Relaxed structures: Pnma NdGaO3(110) on P63mc ZnO(10-10)

1 cell of NdGaO3(110) on 3 of ZnO(10-10), with [001] along [0001]; the film is strained by +2.4% and −4.1% in the plane and +1.0% along its normal. The learned potential PET-MAD placed the film on the substrate, for up to three pairs of terminations. DFT then relaxed up to 6 Å on each side of the interface, with the rest of the substrate held and the rest of the film rigid, and the same atoms of each slab alone.

The interface (18 Ga, 18 Nd, 102 O and 48 Zn atoms), relaxed in r2SCAN+rVV10:
186
Lattice="0 5.2019 0 -9.6961 0 0 0 0 56" pbc="T T F"
O -8.083 3.217 6.925
O -4.851 3.217 6.925
O -1.619 3.217 6.925
Zn -8.087 5.027 7.249
Zn -4.855 5.027 7.249
Zn -1.623 5.027 7.249
Zn -6.467 2.608 7.727
Zn -3.235 2.608 7.727
Zn -0.003 2.608 7.727
O -6.471 0.644 7.854
O -3.239 0.644 7.854
O -0.007 0.644 7.854
O -6.465 3.235 9.684
O -3.233 3.235 9.684
O -0.001 3.235 9.684
Zn -6.465 5.194 9.756
Zn -3.233 5.194 9.756
Zn -0.001 5.194 9.756
O -8.081 0.644 10.633
O -4.849 0.644 10.633
O -1.617 0.644 10.633
Zn -8.081 2.624 10.601
Zn -4.849 2.624 10.601
Zn -1.617 2.624 10.601
Zn -8.08 0.002 12.487
Zn -4.848 0.002 12.487
Zn -1.616 0.002 12.487
O -8.08 3.228 12.487
O -4.848 3.228 12.487
O -1.616 3.228 12.487
O -6.464 0.627 13.42
O -3.232 0.627 13.42
O 0 0.627 13.42
Zn -6.464 2.603 13.42
Zn -3.232 2.603 13.42
Zn 0 2.603 13.42
Zn -6.464 0.002 15.286
Zn -3.232 0.002 15.286
Zn 0 0.002 15.286
O -6.464 3.228 15.286
O -3.232 3.228 15.286
O 0 3.228 15.286
O -8.08 0.627 16.219
O -4.848 0.627 16.219
O -1.616 0.627 16.219
Zn -8.08 2.603 16.219
Zn -4.848 2.603 16.219
Zn -1.616 2.603 16.219
Zn -8.08 0.002 18.085
Zn -4.848 0.002 18.085
Zn -1.616 0.002 18.085
O -8.08 3.228 18.085
O -4.848 3.228 18.085
O -1.616 3.228 18.085
O -6.464 0.627 19.018
O -3.232 0.627 19.018
O 0 0.627 19.018
Zn -6.464 2.603 19.018
Zn -3.232 2.603 19.018
Zn 0 2.603 19.018
Zn -6.464 0.002 20.884
Zn -3.232 0.002 20.884
Zn 0 0.002 20.884
O -6.464 3.228 20.884
O -3.232 3.228 20.884
O 0 3.228 20.884
O -8.08 0.627 21.817
O -4.848 0.627 21.817
O -1.616 0.627 21.817
Zn -8.08 2.603 21.817
Zn -4.848 2.603 21.817
Zn -1.616 2.603 21.817
Zn -4.961 0.007 23.681
Zn -1.629 0.004 23.708
O -8.006 3.228 23.681
O -4.957 3.236 23.683
O -1.613 3.23 23.655
Zn -7.989 5.199 23.671
O -9.63 0.602 24.526
O -3.314 0.622 24.515
Zn -9.66 2.568 24.487
Zn -3.282 2.587 24.464
O -6.487 0.644 24.807
Zn -6.484 2.639 24.792
O -9.647 3.148 26.34
O -3.259 3.212 26.294
Zn -9.507 5.112 26.35
Zn -3.476 5.191 26.374
Zn -6.473 0.108 26.746
O -6.515 3.298 26.703
O -1.623 0.418 26.866
Zn -1.626 2.378 26.998
Zn -4.77 2.716 27.458
O -4.838 0.77 27.623
Zn -8.188 2.616 27.582
O -8.177 0.636 27.725
O -3.85 3.793 28.897
O -1.622 2.142 28.951
O -9.046 3.638 29.018
Nd -1.654 4.885 29.002
Ga -8.216 5.128 29.698
Ga -3.152 2.462 30.005
O -7.14 1.289 30.316
Nd -5.173 5.065 30.459
O -0.121 0.254 30.775
O -2.996 0.757 30.861
Nd -9.531 2.558 31.065
O -4.806 2.755 31.058
O -2.033 3.441 31.175
O -7.349 3.95 31.191
Ga -6.481 2.358 31.947
Ga -1.653 5.016 32.132
O -5.571 0.782 32.718
O -8.141 2.013 33.008
Nd -3.479 2.312 33.02
O -1.256 1.35 33.161
O -0.354 3.974 33.195
O -3.165 4.629 33.341
Nd -7.872 4.899 33.38
O -5.8 3.411 33.564
Ga -0.015 2.404 34.285
Ga -4.862 4.971 34.293
O -3.998 1.325 35.071
Nd -1.755 5.091 35.226
O -6.565 0.121 35.346
O -9.228 0.93 35.439
O -1.637 2.695 35.481
O -8.55 3.475 35.467
Nd -6.329 2.451 35.649
O -4.151 3.947 35.824
Ga -3.221 2.403 36.571
Ga -8.068 5.003 36.572
O -2.289 0.859 37.318
Nd -0.116 2.354 37.494
O -7.586 1.332 37.671
O -4.805 2.112 37.66
O -6.908 3.876 37.703
O -9.572 4.686 37.798
Nd -4.687 4.917 37.919
O -2.443 3.482 38.069
Ga -6.434 2.402 38.832
Ga -1.585 5.003 38.833
O -0.725 1.325 39.593
Nd -8.178 5.091 39.747
O -3.292 0.121 39.868
O -5.955 0.93 39.961
O -8.06 2.695 40.003
O -5.277 3.475 39.988
Nd -3.056 2.451 40.17
O -0.878 3.947 40.346
Ga -9.644 2.403 41.092
Ga -4.795 5.003 41.093
O -8.712 0.859 41.839
Nd -6.539 2.354 42.016
O -4.313 1.332 42.193
O -1.532 2.112 42.182
O -3.635 3.876 42.225
O -6.299 4.686 42.319
Nd -1.414 4.917 42.44
O -8.866 3.482 42.591
Ga -3.161 2.402 43.353
Ga -8.008 5.003 43.355
O -7.129 1.345 44.161
Nd -4.925 5.083 44.313
O -9.66 0.086 44.435
O -2.725 0.859 44.44
O -1.995 3.461 44.494
Nd -9.486 2.461 44.683
O -4.738 2.712 44.652
O -7.271 3.962 44.884
Ga -1.56 4.945 45.603
Ga -6.431 2.454 45.716
O -5.573 0.91 46.469
O -1.194 1.28 46.648
O -8.118 2.145 46.737
Nd -3.34 2.245 46.729
O -0.357 3.915 46.808
O -3.141 4.57 46.754
Nd -7.91 4.967 47.062
O -5.789 3.538 47.37
Ga -4.754 4.969 47.728
Ga -0.091 2.245 47.864
O -9.199 0.696 48.799
O -3.848 0.804 48.855
Nd -1.645 5.036 48.898
O -1.519 2.764 48.958

The strained slab of Pnma NdGaO3(110) alone (18 Ga, 18 Nd and 54 O atoms), relaxed in r2SCAN+rVV10:
90
Lattice="0 5.2019 0 -9.6961 0 0 0 0 33.6" pbc="T T F"
O -1.767 1.986 6.762
O -9.199 3.914 6.906
O -3.776 4.072 6.898
Nd -1.656 4.944 6.883
Ga -3.202 2.524 7.819
Ga -8.265 5.009 7.963
O -7.143 1.192 8.248
Nd -5.114 5.001 8.575
O -0.192 0.278 8.876
O -3.016 0.85 8.903
Nd -9.645 2.551 8.956
O -4.88 2.69 8.959
O -2.066 3.485 9.027
O -7.457 3.859 9.229
Ga -6.557 2.293 9.931
Ga -1.728 5.02 10.078
O -5.657 0.771 10.73
O -8.242 1.96 10.952
Nd -3.536 2.272 10.952
O -1.354 1.315 11.179
O -0.46 3.929 11.166
O -3.268 4.589 11.263
Nd -7.991 4.861 11.392
O -5.88 3.386 11.512
Ga -0.105 2.365 12.24
Ga -4.938 4.933 12.271
O -4.078 1.288 13.039
Nd -1.835 5.055 13.193
O -6.645 0.084 13.313
O -9.308 0.894 13.407
O -1.717 2.659 13.449
O -8.631 3.438 13.434
Nd -6.409 2.415 13.616
O -4.231 3.911 13.791
Ga -3.302 2.367 14.538
Ga -8.148 4.967 14.539
O -2.369 0.822 15.285
Nd -0.196 2.318 15.461
O -7.666 1.296 15.638
O -4.885 2.075 15.628
O -6.989 3.84 15.67
O -9.652 4.65 15.765
Nd -4.768 4.88 15.886
O -2.524 3.446 16.036
Ga -6.514 2.366 16.799
Ga -1.665 4.967 16.8
O -0.805 1.288 17.56
Nd -8.258 5.055 17.714
O -3.372 0.084 17.835
O -6.035 0.894 17.928
O -8.14 2.659 17.97
O -5.358 3.438 17.955
Nd -3.136 2.415 18.137
O -0.958 3.911 18.313
Ga -0.029 2.367 19.059
Ga -4.875 4.967 19.06
O -8.793 0.822 19.806
Nd -6.619 2.318 19.983
O -1.613 2.075 20.149
O -4.393 1.296 20.16
O -3.716 3.84 20.192
O -6.379 4.65 20.287
Nd -1.495 4.88 20.407
O -8.947 3.446 20.558
Ga -3.241 2.366 21.32
Ga -8.088 4.967 21.322
O -7.21 1.309 22.129
Nd -5.006 5.047 22.28
O -0.045 0.05 22.403
O -2.806 0.823 22.407
O -2.075 3.424 22.462
Nd -9.566 2.424 22.65
O -4.819 2.676 22.619
O -7.351 3.925 22.851
Ga -1.641 4.909 23.57
Ga -6.512 2.418 23.683
O -5.654 0.873 24.437
O -1.275 1.243 24.615
O -8.199 2.109 24.704
Nd -3.42 2.209 24.696
O -3.221 4.534 24.721
O -0.438 3.878 24.775
Nd -7.991 4.931 25.029
O -5.869 3.502 25.337
Ga -4.835 4.933 25.695
Ga -0.172 2.209 25.831
O -9.28 0.659 26.766
O -3.929 0.767 26.822
O -1.6 2.728 26.925
Nd -1.725 4.999 26.865

The interface (18 Ga, 18 Nd, 102 O and 48 Zn atoms), relaxed in r2SCAN+rVV10:
186
Lattice="0 5.2019 0 -9.6961 0 0 0 0 56" pbc="T T F"
O -8.083 3.217 6.733
O -4.851 3.217 6.733
O -1.619 3.217 6.733
Zn -8.087 5.027 7.056
Zn -4.855 5.027 7.056
Zn -1.623 5.027 7.056
Zn -6.467 2.608 7.535
Zn -3.235 2.608 7.535
Zn -0.003 2.608 7.535
O -6.471 0.644 7.661
O -3.239 0.644 7.661
O -0.007 0.644 7.661
O -6.465 3.235 9.491
O -3.233 3.235 9.491
O -0.001 3.235 9.491
Zn -6.465 5.194 9.564
Zn -3.233 5.194 9.564
Zn -0.001 5.194 9.564
O -8.081 0.644 10.44
O -4.849 0.644 10.44
O -1.617 0.644 10.44
Zn -8.081 2.624 10.409
Zn -4.849 2.624 10.409
Zn -1.617 2.624 10.409
Zn -8.08 0.002 12.294
Zn -4.848 0.002 12.294
Zn -1.616 0.002 12.294
O -8.08 3.228 12.294
O -4.848 3.228 12.294
O -1.616 3.228 12.294
O -6.464 0.627 13.227
O -3.232 0.627 13.227
O 0 0.627 13.227
Zn -6.464 2.603 13.227
Zn -3.232 2.603 13.227
Zn 0 2.603 13.227
Zn -6.464 0.002 15.093
Zn -3.232 0.002 15.093
Zn 0 0.002 15.093
O -6.464 3.228 15.093
O -3.232 3.228 15.093
O 0 3.228 15.093
O -8.08 0.627 16.026
O -4.848 0.627 16.026
O -1.616 0.627 16.026
Zn -8.08 2.603 16.026
Zn -4.848 2.603 16.026
Zn -1.616 2.603 16.026
Zn -8.08 0.002 17.892
Zn -4.848 0.002 17.892
Zn -1.616 0.002 17.892
O -8.08 3.228 17.892
O -4.848 3.228 17.892
O -1.616 3.228 17.892
O -6.464 0.627 18.825
O -3.232 0.627 18.825
O 0 0.627 18.825
Zn -6.464 2.603 18.825
Zn -3.232 2.603 18.825
Zn 0 2.603 18.825
Zn -6.464 0.002 20.691
Zn -3.232 0.002 20.691
Zn 0 0.002 20.691
O -6.464 3.228 20.691
O -3.232 3.228 20.691
O 0 3.228 20.691
O -8.08 0.627 21.624
O -4.848 0.627 21.624
O -1.616 0.627 21.624
Zn -8.08 2.603 21.624
Zn -4.848 2.603 21.624
Zn -1.616 2.603 21.624
Zn -8 0.006 23.492
Zn -1.718 0.024 23.485
O -8.056 3.238 23.465
O -4.776 3.219 23.475
O -1.697 3.248 23.508
Zn -4.746 5.191 23.5
O -0.011 0.7 24.191
Zn -6.416 2.534 24.296
Zn -0.019 2.665 24.332
O -6.363 0.568 24.421
O -3.23 0.627 24.621
Zn -3.257 2.619 24.574
Zn -0.135 0.085 25.985
O -6.435 3.111 26.127
O -0.002 3.317 26.199
Zn -6.278 5.065 26.291
O -3.368 3.271 26.461
Zn -3.155 0.062 26.596
O -8.048 0.482 26.797
Zn -8.058 2.408 26.91
O -1.447 0.783 27.234
Zn -1.628 2.724 27.211
Zn -4.995 2.58 27.41
O -4.843 0.586 27.653
O -6.085 3.55 28.713
Nd -8.826 4.765 28.727
O -8.6 2.353 28.834
O -1.324 3.716 28.897
Ga -5.209 4.966 29.459
Ga -0.637 2.304 29.885
O -0.004 0.682 30.495
O -5.117 1.236 30.634
Nd -7.109 2.433 30.658
O -7.243 4.808 30.697
O -2.273 1.907 30.799
O -4.316 3.984 30.831
Nd -2.101 4.784 31.032
O -9.578 3.385 31.244
Ga -3.872 2.322 31.742
Ga -8.752 4.992 31.979
O -7.849 1.321 32.668
Nd -5.672 5.062 32.743
O -0.706 0.069 33.02
O -3.514 0.83 33.005
O -5.483 2.696 32.979
O -2.702 3.4 33.044
Nd -0.535 2.4 33.283
O -7.971 3.917 33.393
Ga -2.313 4.93 34.147
Ga -7.112 2.36 34.153
O -6.263 0.812 34.904
Nd -4.02 2.247 35.059
O -8.83 2.015 35.179
O -1.797 1.206 35.272
O -1.119 3.863 35.3
O -3.902 4.643 35.315
Nd -8.594 4.887 35.482
O -6.416 3.391 35.657
Ga -0.637 2.334 36.405
Ga -5.486 4.935 36.404
O -4.554 1.277 37.151
Nd -2.381 4.984 37.327
O -7.07 0.024 37.494
O -0.155 0.804 37.504
O -9.173 3.462 37.536
O -2.141 2.652 37.631
Nd -6.952 2.421 37.752
O -4.708 3.856 37.902
Ga -3.85 2.335 38.666
Ga -8.699 4.936 38.665
O -2.99 0.812 39.426
Nd -0.747 2.247 39.58
O -5.557 2.015 39.701
O -8.22 1.206 39.794
O -7.543 3.863 39.821
O -0.629 4.643 39.836
Nd -5.321 4.887 40.003
O -3.143 3.391 40.178
Ga -7.06 2.334 40.926
Ga -2.213 4.935 40.925
O -1.281 1.277 41.672
Nd -8.804 4.984 41.849
O -3.797 0.024 42.015
O -6.578 0.804 42.026
O -5.9 3.462 42.058
O -8.564 2.652 42.153
Nd -3.679 2.421 42.273
O -1.435 3.856 42.424
Ga -0.577 2.335 43.188
Ga -5.426 4.936 43.186
O -9.466 0.785 43.955
Nd -7.11 2.289 44.153
O -4.915 1.222 44.315
O -2.221 2.07 44.348
O -4.319 3.804 44.371
O -7.017 4.67 44.366
Nd -2.164 4.896 44.476
O -9.542 3.406 44.648
Ga -8.685 4.928 45.379
Ga -3.917 2.359 45.643
O -7.944 1.29 46.142
Nd -5.679 5.033 46.533
O -3.406 0.777 46.614
O -5.603 2.64 46.61
O -0.623 5.194 46.588
Nd -0.52 2.404 46.666
O -2.703 3.422 46.705
O -7.965 3.908 46.929
Ga -7.23 2.223 47.646
Ga -2.295 4.962 47.653
O -6.614 0.676 48.512
O -8.89 2.266 48.681
Nd -8.853 5.011 48.874
O -1.418 5.022 49.174

The strained slab of Pnma NdGaO3(110) alone (18 Ga, 18 Nd and 54 O atoms), relaxed in r2SCAN+rVV10:
90
Lattice="0 5.2019 0 -9.6961 0 0 0 0 34.56" pbc="T T F"
O -6.348 4.97 6.864
Nd -8.601 4.877 7.149
O -8.565 2.468 7.321
O -1.124 4.032 7.525
Ga -0.541 2.459 8.346
Ga -5.43 4.952 8.359
O -9.4 0.784 9.047
O -2.162 1.962 9.312
Nd -7.28 2.276 9.295
O -5.134 1.305 9.357
O -4.252 3.982 9.376
O -7.092 4.602 9.429
Nd -1.998 4.843 9.514
O -9.531 3.386 9.876
Ga -3.814 2.345 10.335
Ga -8.729 4.959 10.601
O -7.814 1.282 11.301
Nd -5.605 5.039 11.465
O -0.696 0.099 11.589
O -3.467 0.877 11.615
O -2.695 3.435 11.614
O -5.453 2.721 11.673
Nd -0.547 2.417 11.889
O -8.002 3.907 12.047
Ga -2.292 4.955 12.731
Ga -7.104 2.378 12.775
O -6.265 0.829 13.524
Nd -4.021 2.264 13.678
O -8.832 2.033 13.799
O -1.798 1.224 13.892
O -1.121 3.881 13.919
O -3.904 4.661 13.934
Nd -8.595 4.905 14.101
O -6.418 3.409 14.277
Ga -0.638 2.352 15.024
Ga -5.488 4.952 15.023
O -4.556 1.295 15.77
Nd -2.382 5.001 15.947
O -7.072 0.042 16.113
O -0.156 0.822 16.124
O -9.175 3.48 16.156
O -2.142 2.67 16.251
Nd -6.954 2.439 16.371
O -4.71 3.874 16.522
Ga -3.851 2.353 17.286
Ga -8.7 4.954 17.284
O -2.992 0.829 18.046
Nd -0.749 2.264 18.2
O -5.559 2.033 18.32
O -8.222 1.224 18.414
O -7.544 3.881 18.441
O -0.631 4.661 18.456
Nd -5.322 4.905 18.623
O -3.145 3.409 18.798
Ga -7.061 2.352 19.546
Ga -2.215 4.952 19.545
O -1.283 1.295 20.292
Nd -8.806 5.001 20.468
O -3.799 0.042 20.635
O -6.58 0.822 20.645
O -5.902 3.48 20.677
O -8.566 2.67 20.772
Nd -3.681 2.439 20.893
O -1.437 3.874 21.043
Ga -0.579 2.353 21.807
Ga -5.428 4.954 21.806
O -9.468 0.803 22.575
Nd -7.112 2.307 22.773
O -4.917 1.24 22.934
O -2.222 2.088 22.967
O -4.32 3.822 22.99
O -7.018 4.688 22.985
Nd -2.166 4.914 23.096
O -9.543 3.424 23.268
Ga -8.687 4.946 23.999
Ga -3.918 2.377 24.262
O -7.946 1.308 24.762
O -0.624 0.01 25.208
O -3.408 0.794 25.233
O -5.604 2.658 25.23
Nd -5.68 5.051 25.153
Nd -0.522 2.422 25.285
O -2.705 3.44 25.325
O -7.967 3.926 25.549
Ga -7.232 2.241 26.265
Ga -2.296 4.979 26.272
O -6.616 0.694 27.132
O -8.892 2.284 27.301
Nd -8.855 5.029 27.494
O -1.42 5.04 27.793
